Computed properties of BeMgCd2Te3Se (Cm)

BeMgCd2Te3Se was derived from BeCd3Te4 (P-43m; itself a constructed crystal) by replacing 33.3% of the Cd by Mg in an ordered pattern, then replacing 25% of the Te by Se in an ordered pattern.

r2SCAN: meta-GGA DFT (our DFT code), gave the structure
HSE06: hybrid DFT (VASP), at the r2SCAN geometry
PBEsol: plane-wave DFT (our DFT code), relaxed for itself

Computing times, on virtual CPUs of a shared Intel Xeon server
Method | k-points | One run
r2SCAN (our DFT code) | 5×4×4 | 2.6 min on 1 CPU
PBEsol (our DFT code) | 5×4×4 | 1.8 min on 1 CPU
r2SCAN-L (VASP) | 5×4×4 | not given
HSE06 (VASP) | 3×3×3 | not given
One run is the wall time to compute the 8-atom cell from scratch, at fixed geometry with those k-points, plus any analysis of its bands, orbitals and charges, which differs between methods.

Spin-orbit coupling is left out of the properties listed below, though the crystal holds Te.

data_BeMgCd2Te3Se
_symmetry_space_group_name_H-M 'Cm'
_symmetry_Int_Tables_number 8
_cell_length_a 8.745
_cell_length_b 8.798
_cell_length_c 6.165
_cell_angle_alpha 90
_cell_angle_beta 90.7
_cell_angle_gamma 90
loop_
_atom_site_label
_atom_site_fract_x
_atom_site_fract_y
_atom_site_fract_z
Be1 0.0135 0 0.0103
Mg1 0.4845 0 0.011
Cd1 0.2488 0.2446 0.49
Se1 0.2293 0 0.2245
Te1 0.7704 0 0.2202
Te2 0.0024 0.2313 0.777

Property | r2SCAN | HSE06 | PBEsol
Band gap (eV) | 1.78 | 2.12 | 1.30
Formation energy (eV/atom) | −0.694 | n/a | −0.517
Volume per atom (Å³) | 29.65 | n/a | 28.89
Mean static permittivity | 9.5 | n/a | n/a
Bulk modulus (GPa) | n/a | n/a | 46
Harmonic-mean electron mass (m_e) | 0.163 | n/a | 0.132

In r2SCAN the gap is direct; the valence edge is mainly Te p; the conduction edge is mainly Cd s and Te s.

At 0 K, r2SCAN finds no imaginary vibration at the zone centre. Its r2SCAN energy of mixing from BeMgCd2Te4 and BeMgCd2Se4 in the P-42m structure is +14 meV/atom.